Relaxed point defects in Tl10Sr12O17 (C2/m)

Each is one defect in a periodic cell, named by the atoms that it adds and removes. Nearby atoms may have rearranged, and its site needn't be the most stable one. Unless it was free, the lattice is the bulk crystal's, which may come from another functional.

O in place of one Sr atom (O52Sr35Tl30, charge -4), loosely relaxed in r2SCAN+rVV10:
117
Lattice="0 10.7502 0 -12.1431 5.3751 -0.1286 4.4977 5.3751 17.4617" pbc="T T T"
O -12.027 5.375 -0.089
O -12.004 9.023 -0.068
O -12.048 12.553 -0.095
Tl -4.282 3.576 0.322
Tl -4.342 7.208 0.29
Tl -4.369 10.798 0.462
Sr -10.498 14.351 0.745
Sr -10.484 7.193 0.794
Sr -10.461 10.788 0.776
O -2.732 5.4 1.308
O -2.728 8.971 1.319
O -2.693 1.839 1.375
O -8.997 5.383 1.737
O -8.97 8.991 1.739
O -8.978 12.585 1.742
Sr -1.228 3.623 2.201
Sr -1.246 7.197 2.179
Sr -1.244 10.767 2.196
Tl -7.38 14.363 2.549
Tl -7.372 7.186 2.561
Tl -7.365 10.789 2.583
O 0.355 1.818 3.144
O 0.365 5.413 3.137
O 0.351 8.979 3.13
Tl -4.067 5.403 3.516
Tl -4.074 8.977 3.513
Tl -4.063 12.581 3.53
Sr -10.232 8.995 3.899
Sr -10.241 12.574 3.909
Sr -10.241 16.141 3.893
O -2.483 3.623 4.421
O -2.486 7.188 4.417
O -2.488 10.772 4.421
O -8.712 7.186 4.781
O -8.767 10.786 4.868
O -8.749 14.362 4.855
Sr -0.985 5.402 5.341
Sr -0.988 8.985 5.336
Sr -0.985 12.572 5.326
Tl -7.158 8.993 5.677
Tl -7.181 12.575 5.702
Tl -7.159 16.131 5.695
O 0.579 10.769 6.247
O 0.583 3.619 6.252
O 0.569 7.194 6.29
Tl -3.747 7.193 6.81
Tl -3.734 10.778 6.799
Tl -3.74 14.367 6.83
Sr -9.962 17.944 6.982
Sr -10 10.777 7.064
Sr -10.013 14.357 7.063
O -2.139 5.396 7.486
O -2.144 8.995 7.478
O -2.147 12.569 7.465
O -8.393 8.99 7.841
O -8.425 12.582 7.891
O -8.418 16.132 7.897
Sr -0.774 7.2 8.53
Sr -0.747 10.808 8.523
Sr -0.739 14.326 8.528
Sr -6.792 10.777 8.794
Sr -6.895 7.195 8.854
Sr -6.866 14.351 8.889
O 0.968 12.579 9.141
O 0.828 5.41 9.33
O 0.839 8.977 9.328
O -5.498 8.933 9.831
O -5.511 16.174 9.821
O -5.452 12.591 9.853
Sr 2.337 3.632 10.327
Sr 2.315 10.796 10.312
Sr 2.381 7.143 10.368
Tl -3.907 7.206 10.51
Tl -3.907 10.738 10.563
Tl -3.893 14.382 10.552
O -8.091 10.78 10.766
O -8.206 14.348 11.006
O -8.256 17.944 10.985
Tl -0.683 12.522 11.609
Tl -0.381 5.408 11.72
Tl -0.442 9.028 11.689
Sr -6.797 9.001 11.991
Sr -6.68 12.519 12.007
Sr -6.714 16.19 11.988
O 0.938 14.22 12.329
O 1.03 7.308 12.425
O 1.171 10.709 12.501
O -5.199 10.623 12.802
O -5.151 14.518 12.786
O -5.117 17.948 12.839
Sr 2.657 8.889 13.486
Sr 2.492 12.64 13.468
Tl -3.552 8.985 13.649
Tl -3.499 16.168 13.615
Tl -3.6 12.555 13.728
O -1.2 12.539 13.817
O -7.911 16.154 14.217
O -7.703 12.703 14.278
O -7.827 19.581 14.278
Tl -0.334 14.506 14.618
Tl -0.033 7.089 14.806
Tl -0.359 10.653 14.779
Sr -6.37 10.75 15.042
Sr -6.228 14.394 15.096
Sr -6.301 17.925 15.094
O 1.647 8.881 15.75
O 1.457 12.565 15.718
O -4.781 8.984 16.017
O -4.785 12.557 16.132
O -4.711 16.176 16.057
O 1.432 16.287 16.056
Sr 3.1 7.17 16.536
Sr 2.981 10.778 16.53
Sr 2.927 14.418 16.452
Tl -3.129 17.959 16.832
Tl -3.2 10.783 16.861
Tl -3.141 14.349 16.878

O in place of one Sr atom (O52Sr35Tl30, charge +1, atomic moments summing to 0.9 μB), loosely relaxed in r2SCAN+rVV10:
117
Lattice="0 10.7502 0 -12.1431 5.3751 -0.1286 4.4977 5.3751 17.4617" pbc="T T T"
O -12.113 8.947 -0.097
O -12.093 12.526 -0.123
O -12.118 16.104 -0.087
Tl -4.386 7.148 0.35
Tl -4.384 3.565 0.387
Tl -4.39 10.741 0.382
Sr -10.548 7.154 0.809
Sr -10.529 10.726 0.809
Sr -10.518 14.31 0.789
O -2.796 5.347 1.286
O -2.792 8.93 1.302
O -2.802 12.513 1.31
O -9.002 5.363 1.695
O -9.05 8.93 1.786
O -9.041 12.516 1.774
Sr -1.28 7.134 2.221
Sr -1.322 3.549 2.265
Sr -1.3 10.728 2.257
Tl -7.42 7.168 2.565
Tl -7.443 10.72 2.589
Tl -7.424 14.298 2.601
O 0.309 8.922 3.132
O 0.249 1.775 3.188
O 0.298 5.346 3.163
Tl -4.148 5.363 3.478
Tl -4.148 8.848 3.451
Tl -4.169 12.506 3.572
Sr -10.299 12.525 3.944
Sr -10.263 16.111 3.894
Sr -10.352 8.921 3.955
O -2.565 7.099 4.367
O -2.596 3.541 4.499
O -2.642 10.684 4.468
O -8.725 7.238 4.945
O -8.78 10.68 4.925
O -8.823 14.29 4.911
Sr -1.042 5.349 5.36
Sr -1.028 8.965 5.374
Sr -1.081 12.428 5.489
Tl -7.263 16.085 5.745
Tl -7.378 8.972 5.762
Tl -7.245 12.574 5.757
O 0.655 10.74 6.084
O 0.493 3.564 6.378
O 0.491 7.175 6.353
Tl -4.018 10.268 6.524
Tl -3.888 6.941 6.659
Tl -3.939 14.511 6.652
Sr -10.079 10.794 7.1
Sr -10.133 14.376 7.098
Sr -10.16 17.86 7.119
O -2.54 8.659 7.267
O -2.231 5.343 7.493
O -2.388 11.539 7.691
O -2.356 12.92 7.655
O -8.404 8.983 7.89
O -8.469 12.555 7.981
O -8.495 16.122 7.981
Sr -0.907 7.304 8.495
Sr -0.714 14.425 8.618
Sr -6.858 7.156 8.861
Sr -6.787 10.789 8.861
Sr -6.863 14.35 8.88
O 0.82 5.435 9.423
O 0.939 12.734 9.504
O 0.829 8.842 9.557
O -5.437 8.949 9.78
O -5.391 12.576 9.803
O -5.434 16.141 9.829
Tl -3.631 10.767 10.248
Sr 2.446 7.159 10.338
Sr 2.339 10.783 10.281
Sr 2.47 3.64 10.356
Tl -3.84 7.191 10.453
Tl -3.817 14.363 10.457
O -8.074 10.782 11.053
O -8.13 14.35 11.053
O -8.145 17.928 11.051
Tl -0.403 12.537 11.518
Tl -0.321 8.995 11.584
Tl -0.377 5.422 11.681
Sr -6.52 8.984 11.99
Sr -6.492 12.542 12.014
Sr -6.566 16.134 12.004
O 1.17 7.189 12.531
O 1.143 10.714 12.481
O 1.206 14.382 12.508
O -5.027 14.355 12.923
O -5.017 17.941 12.902
O -5.023 10.737 13.001
Sr 2.721 8.961 13.441
Sr 2.68 12.55 13.432
Sr 2.718 5.39 13.462
Tl -3.481 8.977 13.69
Tl -3.439 12.529 13.734
Tl -3.441 16.12 13.724
O -7.866 12.544 14.224
O -7.885 16.133 14.212
O -7.883 19.702 14.213
Tl -0.174 10.75 14.744
Tl -0.144 14.342 14.717
Tl -0.157 7.177 14.767
Sr -6.28 14.329 15.128
Sr -6.285 17.907 15.124
Sr -6.286 10.748 15.157
O 1.459 8.949 15.623
O 1.454 12.531 15.621
O 1.467 16.122 15.635
O -4.753 8.939 16.022
O -4.793 12.545 16.08
O -4.786 16.115 16.065
Sr 2.956 7.164 16.581
Sr 2.959 10.736 16.559
Sr 2.956 14.317 16.565
Tl -3.182 10.737 16.922
Tl -3.197 14.313 16.906
Tl -3.183 17.886 16.911

O in place of one Sr atom (O52Sr35Tl30, charge -3, atomic moments summing to 0.8 μB), loosely relaxed in r2SCAN+rVV10:
117
Lattice="0 10.7502 0 -12.1431 5.3751 -0.1286 4.4977 5.3751 17.4617" pbc="T T T"
O -12.041 5.381 -0.112
O -12.021 9.023 -0.091
O -12.068 12.552 -0.114
Tl -4.306 3.584 0.336
Tl -4.354 7.213 0.323
Tl -4.379 10.801 0.458
Sr -10.509 14.349 0.748
Sr -10.484 7.193 0.763
Sr -10.473 10.789 0.782
O -2.743 5.401 1.293
O -2.737 8.97 1.299
O -2.715 1.841 1.357
O -9.003 5.391 1.709
O -8.979 8.981 1.714
O -8.988 12.584 1.736
Sr -1.236 3.617 2.194
Sr -1.257 7.197 2.177
Sr -1.252 10.772 2.187
Tl -7.379 7.184 2.561
Tl -7.376 10.782 2.593
Tl -7.388 14.364 2.557
O 0.358 1.817 3.117
O 0.356 5.411 3.129
O 0.343 8.978 3.12
Tl -4.078 5.404 3.531
Tl -4.083 8.978 3.528
Tl -4.072 12.582 3.538
Sr -10.235 8.991 3.889
Sr -10.246 12.572 3.912
Sr -10.242 16.142 3.882
O -2.487 3.623 4.416
O -2.493 7.188 4.416
O -2.491 10.77 4.414
O -8.714 7.185 4.781
O -8.748 14.363 4.849
O -8.766 10.781 4.865
Sr -0.984 5.402 5.339
Sr -0.987 8.983 5.331
Sr -0.987 12.571 5.317
Tl -7.156 8.986 5.679
Tl -7.184 12.572 5.705
Tl -7.158 16.134 5.694
O 0.583 10.772 6.249
O 0.587 3.613 6.253
O 0.574 7.194 6.298
Tl -3.741 7.194 6.813
Tl -3.726 10.778 6.792
Tl -3.734 14.365 6.819
Sr -9.95 17.943 6.996
Sr -9.991 10.771 7.062
Sr -9.999 14.359 7.062
O -2.136 5.395 7.486
O -2.137 8.995 7.479
O -2.139 12.568 7.464
O -8.383 8.983 7.863
O -8.422 12.577 7.906
O -8.407 16.136 7.917
Sr -0.769 7.197 8.522
Sr -0.734 10.805 8.509
Sr -0.725 14.332 8.51
Sr -6.788 10.77 8.796
Sr -6.872 7.192 8.877
Sr -6.862 14.35 8.887
O 0.969 12.579 9.17
O 0.839 5.404 9.349
O 0.851 8.977 9.339
O -5.464 8.944 9.849
O -5.483 16.153 9.843
O -5.447 12.59 9.862
Sr 2.356 3.629 10.342
Sr 2.334 10.796 10.314
Sr 2.382 7.142 10.364
Tl -3.872 7.198 10.519
Tl -3.868 10.758 10.509
Tl -3.859 14.357 10.501
O -8.073 10.767 10.787
O -8.192 14.353 11.026
O -8.208 17.937 11.026
Tl -0.675 12.524 11.614
Tl -0.38 5.399 11.721
Tl -0.444 9.026 11.663
Sr -6.729 9.006 11.999
Sr -6.72 12.511 12.002
Sr -6.654 16.161 12.003
O 1.024 7.316 12.422
O 0.932 14.184 12.357
O 1.149 10.741 12.512
O -5.127 10.71 12.853
O -5.077 14.409 12.85
O -5.079 17.938 12.858
Sr 2.559 12.643 13.446
Sr 2.643 8.898 13.48
Tl -3.497 8.964 13.699
Tl -3.749 12.552 13.733
Tl -3.434 16.174 13.674
O -1.566 12.606 13.817
O -7.902 16.152 14.21
O -7.727 12.707 14.279
O -7.806 19.587 14.27
Tl -0.259 14.473 14.644
Tl -0.323 10.734 14.741
Tl -0.045 7.112 14.791
Sr -6.404 10.75 15.057
Sr -6.269 14.404 15.12
Sr -6.286 17.926 15.104
O 1.591 8.892 15.726
O 1.413 12.58 15.654
O -4.774 8.99 16.018
O -4.762 12.555 16.027
O 1.398 16.276 16.013
O -4.705 16.168 16.061
Sr 2.915 14.413 16.449
Sr 3.056 7.174 16.53
Sr 2.952 10.789 16.519
Tl -3.174 10.758 16.86
Tl -3.112 14.37 16.882
Tl -3.137 17.953 16.875

O in place of one Tl atom (O52Sr36Tl29, charge -1), loosely relaxed in r2SCAN+rVV10:
117
Lattice="0 10.7502 0 -12.1431 5.3751 -0.1286 4.4977 5.3751 17.4617" pbc="T T T"
O -12.123 8.952 -0.103
O -12.125 12.548 -0.101
O 0.001 10.748 0.015
Tl -4.405 3.583 0.414
Tl -4.402 7.17 0.414
Tl -4.414 10.75 0.389
Sr -10.555 7.156 0.789
Sr -10.532 10.751 0.777
Sr -10.552 14.343 0.789
O -2.801 5.376 1.319
O -2.808 8.96 1.303
O -2.81 12.544 1.304
O -9.049 8.947 1.717
O -9.049 12.554 1.719
O -9.058 5.376 1.752
Sr -1.317 3.579 2.232
Sr -1.319 7.173 2.238
Sr -1.324 10.752 2.229
Tl -7.443 7.162 2.589
Tl -7.427 10.752 2.566
Tl -7.443 14.345 2.59
O 0.28 1.787 3.132
O 0.294 5.376 3.119
O 0.281 8.967 3.133
Tl -4.142 5.381 3.598
Tl -4.138 8.963 3.588
Tl -4.14 12.546 3.592
Sr -10.295 8.944 3.894
Sr -10.295 12.558 3.893
Sr -10.31 16.128 3.937
O -2.555 3.588 4.441
O -2.558 7.17 4.444
O -2.557 10.754 4.449
O -8.738 10.752 4.755
O -8.797 7.163 4.863
O -8.798 14.341 4.863
Sr -1.026 5.38 5.355
Sr -1.042 8.954 5.366
Sr -1.041 12.55 5.365
Tl -7.186 8.928 5.697
Tl -7.186 12.574 5.696
Tl -7.24 16.126 5.736
O 0.545 3.582 6.255
O 0.548 7.174 6.258
O 0.515 10.753 6.328
Tl -3.801 7.165 6.835
Tl -3.808 10.751 6.846
Tl -3.804 14.333 6.835
Sr -9.938 10.75 6.89
Sr -10.053 14.322 7.069
Sr -10.056 17.935 7.066
O -2.205 5.373 7.489
O -2.197 8.952 7.518
O -2.192 12.553 7.519
O -8.456 8.961 7.929
O -8.456 12.54 7.931
O -8.499 16.13 7.975
Sr -0.825 7.141 8.54
Sr -0.822 10.75 8.538
Sr -0.827 14.365 8.552
Sr -6.906 7.175 8.891
Sr -6.912 10.749 8.893
Sr -6.908 14.328 8.887
O 0.979 5.373 8.97
O 0.79 8.94 9.388
O 0.792 12.559 9.389
O -5.493 16.126 9.846
O -5.492 8.957 9.864
O -5.495 12.545 9.864
O 0.159 5.393 10.211
Sr 2.329 10.745 10.333
Sr 2.229 3.62 10.389
Sr 2.227 7.131 10.389
Tl -3.879 7.172 10.513
Tl -3.892 10.752 10.516
Tl -3.884 14.331 10.516
O -8.255 10.75 11.045
O -8.224 14.325 11.044
O -8.231 17.926 11.041
Tl -0.429 8.88 11.723
Tl -0.432 12.614 11.722
Sr -6.663 8.958 12.009
Sr -6.661 12.537 12.013
Sr -6.618 16.128 11.999
O 1.138 10.751 12.539
O 1.198 7.333 12.637
O 1.197 14.163 12.637
O -5.124 10.746 12.892
O -5.119 14.327 12.902
O -5.116 17.922 12.903
Sr 2.515 5.374 13.412
Sr 2.679 8.996 13.485
Sr 2.683 12.502 13.488
Tl -3.518 8.961 13.726
Tl -3.524 12.529 13.725
Tl -3.472 16.122 13.697
O -7.922 12.534 14.239
O -7.92 19.715 14.239
O -7.854 16.123 14.265
Tl -0.183 7.16 14.677
Tl -0.186 14.334 14.681
Tl -0.183 10.747 14.771
Sr -6.337 10.751 15.114
Sr -6.302 14.321 15.136
Sr -6.304 17.923 15.136
O 1.41 16.124 15.641
O 1.423 8.985 15.673
O 1.424 12.513 15.672
O -4.788 16.123 16.025
O -4.82 8.97 16.056
O -4.817 12.528 16.06
Sr 2.911 7.168 16.558
Sr 2.942 10.749 16.591
Sr 2.909 14.332 16.556
Tl -3.228 10.746 16.913
Tl -3.206 14.324 16.918
Tl -3.211 17.924 16.918

O in place of one Tl atom (O52Sr36Tl29, charge -3), relaxed in r2SCAN+rVV10:
117
Lattice="0 10.7502 0 -12.1431 5.3751 -0.1286 4.4977 5.3751 17.4617" pbc="T T T"
O -12.077 5.378 -0.102
O -12.073 8.946 -0.099
O -12.064 12.543 -0.103
Tl -4.345 7.166 0.348
Tl -4.359 3.587 0.358
Tl -4.366 10.749 0.355
Sr -10.509 7.163 0.796
Sr -10.518 10.736 0.837
Sr -10.506 14.328 0.796
O -2.752 5.361 1.284
O -2.76 8.954 1.285
O -2.771 12.53 1.283
O -9.042 5.369 1.783
O -9.038 8.933 1.796
O -9.028 12.544 1.774
Sr -1.29 3.563 2.22
Sr -1.282 7.157 2.216
Sr -1.286 10.742 2.218
Tl -7.44 7.151 2.603
Tl -7.437 10.724 2.614
Tl -7.439 14.324 2.6
O 0.29 1.774 3.146
O 0.294 8.952 3.136
O 0.285 5.348 3.152
Tl -4.132 5.357 3.549
Tl -4.13 8.95 3.547
Tl -4.137 12.529 3.564
Sr -10.313 8.929 3.949
Sr -10.309 12.528 3.934
Sr -10.316 16.108 3.949
O -2.557 3.558 4.4
O -2.535 7.143 4.391
O -2.552 10.723 4.407
O -8.785 10.726 4.831
O -8.823 7.141 4.897
O -8.819 14.322 4.887
Sr -1.052 5.347 5.363
Sr -1.053 8.923 5.378
Sr -1.072 12.519 5.374
Tl -7.247 8.917 5.746
Tl -7.266 12.538 5.732
Tl -7.271 16.106 5.765
O 0.527 7.137 6.229
O 0.492 3.538 6.294
O 0.486 10.731 6.323
Tl -3.828 7.139 6.769
Tl -3.824 10.71 6.855
Tl -3.833 14.303 6.874
Sr -10.084 10.723 7.028
Sr -10.123 14.294 7.087
Sr -10.092 17.893 7.096
O -2.239 5.313 7.478
O -2.224 8.922 7.498
O -2.216 12.507 7.522
O -8.509 8.911 7.942
O -8.572 12.534 7.931
O -8.537 16.113 7.979
Sr -0.863 10.693 8.571
Sr -0.848 14.327 8.594
Sr -0.878 7.048 8.702
Sr -7.02 10.774 8.848
Sr -6.92 7.151 8.899
Sr -6.995 14.283 8.883
O 0.845 5.29 9.219
O 0.751 8.916 9.372
O 0.771 12.497 9.409
O -5.641 9.131 9.807
O -5.541 12.506 9.807
O -5.576 15.953 9.809
Tl -3.892 7.164 9.988
Sr 2.259 3.583 10.363
Sr 2.154 7.099 10.394
Tl -3.951 10.717 10.434
Sr 2.308 10.711 10.392
Tl -3.95 14.259 10.477
O -1.765 6.797 11.048
O -8.292 10.74 11.049
O -8.247 14.293 11.05
O -8.159 17.894 11.039
Tl -0.662 8.749 11.747
Tl -0.352 12.541 11.776
Sr -6.606 8.956 11.995
Sr -6.679 12.499 11.983
Sr -6.483 16.115 12.022
O 1.306 10.889 12.646
O 1.252 14.22 12.637
O 1.233 7.281 12.685
O -5.124 14.192 12.798
O -5.019 17.989 12.846
O -5.087 10.741 12.871
Tl -2.7 16.472 12.907
Sr 2.621 5.381 13.436
Sr 2.727 9.009 13.461
Sr 2.809 12.557 13.494
Tl -3.477 12.62 13.618
Tl -3.493 8.984 13.66
O -7.858 12.547 14.251
O -7.765 16.128 14.267
O -7.818 19.739 14.266
Tl -0.097 7.185 14.678
Tl -0.094 10.766 14.697
Tl -0.115 14.335 14.669
Sr -6.258 10.766 15.108
Sr -6.168 14.355 15.087
Sr -6.135 17.892 15.102
O 1.501 8.977 15.673
O 1.527 12.537 15.688
O 1.485 16.132 15.655
O -4.771 8.983 16.082
O -4.768 12.547 16.081
O -4.771 16.116 16.207
Sr 3.002 7.175 16.553
Sr 3.031 10.749 16.573
Sr 3.007 14.338 16.565
Tl -3.162 10.756 16.868
Tl -3.164 14.374 16.87
Tl -3.159 17.869 16.898

O in place of one Tl atom (O52Sr36Tl29, charge -2, atomic moments summing to 0.8 μB), loosely relaxed in r2SCAN+rVV10:
117
Lattice="0 10.7502 0 -12.1431 5.3751 -0.1286 4.4977 5.3751 17.4617" pbc="T T T"
O -12.09 5.373 -0.109
O -12.083 8.945 -0.107
O -12.075 12.542 -0.119
Tl -4.367 3.584 0.377
Tl -4.357 7.165 0.369
Tl -4.372 10.742 0.371
Sr -10.514 7.162 0.79
Sr -10.521 10.738 0.817
Sr -10.51 14.325 0.78
O -2.76 5.363 1.282
O -2.767 8.949 1.277
O -2.778 12.529 1.281
O -9.043 5.365 1.764
O -9.036 8.937 1.774
O -9.026 12.543 1.755
Sr -1.303 3.566 2.231
Sr -1.297 7.158 2.228
Sr -1.301 10.736 2.228
Tl -7.445 7.153 2.602
Tl -7.436 10.728 2.611
Tl -7.44 14.322 2.595
O 0.287 1.772 3.143
O 0.28 5.354 3.143
O 0.291 8.949 3.128
Tl -4.134 5.36 3.578
Tl -4.133 8.945 3.574
Tl -4.136 12.527 3.574
Sr -10.31 8.935 3.933
Sr -10.303 12.528 3.924
Sr -10.312 16.104 3.937
O -2.561 3.558 4.425
O -2.558 7.145 4.417
O -2.556 10.721 4.432
O -8.777 10.727 4.831
O -8.821 7.144 4.893
O -8.811 14.321 4.889
Sr -1.05 5.359 5.368
Sr -1.056 8.912 5.383
Sr -1.068 12.519 5.378
Tl -7.233 8.93 5.719
Tl -7.242 12.537 5.718
Tl -7.259 16.101 5.734
O 0.547 7.144 6.224
O 0.501 3.546 6.292
O 0.496 10.72 6.326
Tl -3.821 7.135 6.846
Tl -3.82 10.713 6.853
Tl -3.827 14.298 6.861
Sr -10.075 10.73 7.036
Sr -10.103 14.288 7.096
Sr -10.098 17.895 7.089
O -2.243 5.319 7.488
O -2.22 8.91 7.527
O -2.215 12.507 7.528
O -8.495 8.923 7.943
O -8.508 12.531 7.955
O -8.518 16.109 7.977
Sr -0.839 10.703 8.552
Sr -0.821 14.329 8.569
Sr -0.9 7.041 8.709
Sr -6.96 10.753 8.845
Sr -6.95 7.151 8.86
Sr -6.938 14.305 8.87
O 0.845 5.315 9.239
O 0.746 8.907 9.395
O 0.786 12.501 9.416
O -5.539 9.034 9.788
O -5.508 12.512 9.817
O -5.492 16.069 9.799
Sr 2.265 3.595 10.348
Tl -4.032 7.208 10.314
Sr 2.215 7.11 10.356
Sr 2.313 10.7 10.365
Tl -3.886 10.785 10.487
Tl -3.889 14.267 10.506
O -1.981 6.741 10.999
O -8.235 10.731 11.032
O -8.192 14.316 11.039
O -8.162 17.891 11.026
Tl -0.589 8.754 11.74
Tl -0.36 12.554 11.76
Sr -6.625 8.96 11.985
Sr -6.653 12.507 11.989
Sr -6.531 16.101 12.004
O 1.218 7.286 12.628
O 1.272 10.859 12.612
O 1.244 14.205 12.613
O -5.09 14.229 12.792
O -4.985 17.961 12.763
O -5.073 10.739 12.864
Tl -2.859 16.406 13.071
Sr 2.602 5.376 13.414
Sr 2.714 9.003 13.457
Sr 2.78 12.544 13.488
Tl -3.463 9.026 13.692
Tl -3.469 12.627 13.668
O -7.87 12.545 14.226
O -7.772 16.13 14.241
O -7.818 19.722 14.231
Tl -0.102 7.171 14.681
Tl -0.105 10.762 14.712
Tl -0.119 14.333 14.662
Sr -6.28 10.766 15.108
Sr -6.184 14.354 15.089
Sr -6.155 17.89 15.094
O 1.474 16.13 15.633
O 1.484 8.97 15.654
O 1.501 12.531 15.669
O -4.776 8.977 16.049
O -4.771 12.542 16.059
O -4.775 16.124 16.173
Sr 2.992 7.171 16.545
Sr 2.994 14.333 16.547
Sr 3.017 10.746 16.564
Tl -3.174 10.755 16.892
Tl -3.173 14.376 16.879
Tl -3.176 17.87 16.902

Sr in place of one O atom (O50Sr37Tl30, charge +2), loosely relaxed in r2SCAN+rVV10:
117
Lattice="0 10.7502 0 -12.1431 5.3751 -0.1286 4.4977 5.3751 17.4617" pbc="T T T"
O -12.111 8.939 -0.128
O -12.124 16.061 -0.109
O -0.06 7.165 0.035
Tl -4.249 7.163 0.312
Sr -10.531 7.144 0.814
Sr -10.593 10.722 0.791
Sr -10.562 14.306 0.798
Tl -4.849 4.358 0.856
O -2.755 12.415 1.243
O -2.769 5.444 1.337
Tl -4.777 9.895 1.254
O -9.052 5.353 1.749
O -9.084 8.948 1.734
O -9.063 12.507 1.717
Sr -1.395 3.534 2.19
Sr -1.247 7.089 2.29
Sr -1.271 10.772 2.253
Tl -7.45 7.149 2.599
Tl -7.571 10.73 2.672
Tl -7.516 14.295 2.67
O 0.238 1.75 3.119
O 0.247 5.348 3.134
O 0.255 8.928 3.129
Tl -4.139 12.507 3.53
Tl -4.131 5.373 3.81
Sr -10.34 8.92 3.927
Sr -10.316 12.51 3.944
Sr -10.307 16.103 3.931
Tl -4.131 8.853 4.005
O -2.57 3.568 4.441
O -2.546 10.675 4.434
O -2.54 7.134 4.497
O -8.792 7.14 4.831
O -8.813 14.304 4.849
O -8.845 10.712 4.875
Sr -1.065 12.509 5.346
Sr -1.027 5.329 5.384
Sr -1.002 8.932 5.391
Tl -7.237 8.932 5.699
Tl -7.197 12.507 5.719
Tl -7.207 16.106 5.712
O 0.527 3.54 6.312
O 0.547 7.134 6.33
O 0.545 10.727 6.311
Tl -3.797 10.728 6.917
Tl -3.804 14.288 6.873
Tl -3.785 7.125 7.006
Sr -10.01 17.89 7.045
Sr -10.012 10.71 7.061
Sr -9.995 14.308 7.052
O -2.176 5.347 7.533
O -2.173 8.923 7.533
O -2.195 12.51 7.5
O -8.425 8.923 7.946
O -8.421 12.512 7.934
O -8.424 16.1 7.941
Sr -0.771 7.137 8.512
Sr -0.776 10.74 8.477
Sr -0.79 14.281 8.486
Sr -6.803 14.305 8.848
Sr -6.81 7.137 8.856
Sr -6.807 10.714 8.85
O 0.838 5.323 9.392
O 0.847 8.949 9.379
O 0.84 12.512 9.386
O -5.415 12.512 9.833
O -5.42 8.925 9.853
O -5.424 16.094 9.854
Sr 2.433 3.542 10.288
Sr 2.447 7.139 10.267
Sr 2.441 10.732 10.282
Tl -3.823 7.135 10.531
Tl -3.809 10.718 10.502
Tl -3.808 14.307 10.497
O -8.146 10.724 11.03
O -8.148 14.3 11.033
O -8.148 17.888 11.042
Tl -0.391 5.228 11.494
Tl -0.381 9.068 11.472
Tl -0.407 12.512 11.647
Sr -6.585 8.929 11.992
Sr -6.557 12.515 11.99
Sr -6.588 16.092 11.997
O 1.178 7.148 12.38
O 1.179 10.705 12.46
O 1.175 14.317 12.478
O -5.048 10.711 12.906
O -5.043 14.315 12.903
O -5.085 17.885 12.93
Sr 2.668 5.366 13.412
Sr 2.666 8.922 13.432
Sr 2.659 12.501 13.416
Tl -3.506 8.932 13.717
Tl -3.438 12.522 13.721
Tl -3.492 16.091 13.712
Tl -0.478 7.207 13.988
O -7.856 12.51 14.196
O -7.929 16.076 14.229
O -7.928 19.694 14.228
Tl -0.197 10.662 14.814
Tl -0.161 14.394 14.775
Sr -6.252 10.704 15.094
Sr -6.264 14.325 15.098
Sr -6.344 17.878 15.116
O 1.355 8.813 15.646
O 1.452 12.518 15.621
O 1.425 16.145 15.616
O -4.829 12.519 16.071
O -4.812 16.143 16.085
O -4.826 19.624 16.063
Sr 3.159 7.135 16.509
Sr 2.96 14.339 16.464
Sr 2.899 10.678 16.555
Tl -3.262 10.764 16.902
Tl -3.253 14.327 16.943
Sr 0.162 17.767 16.94
Tl -3.301 17.893 16.928
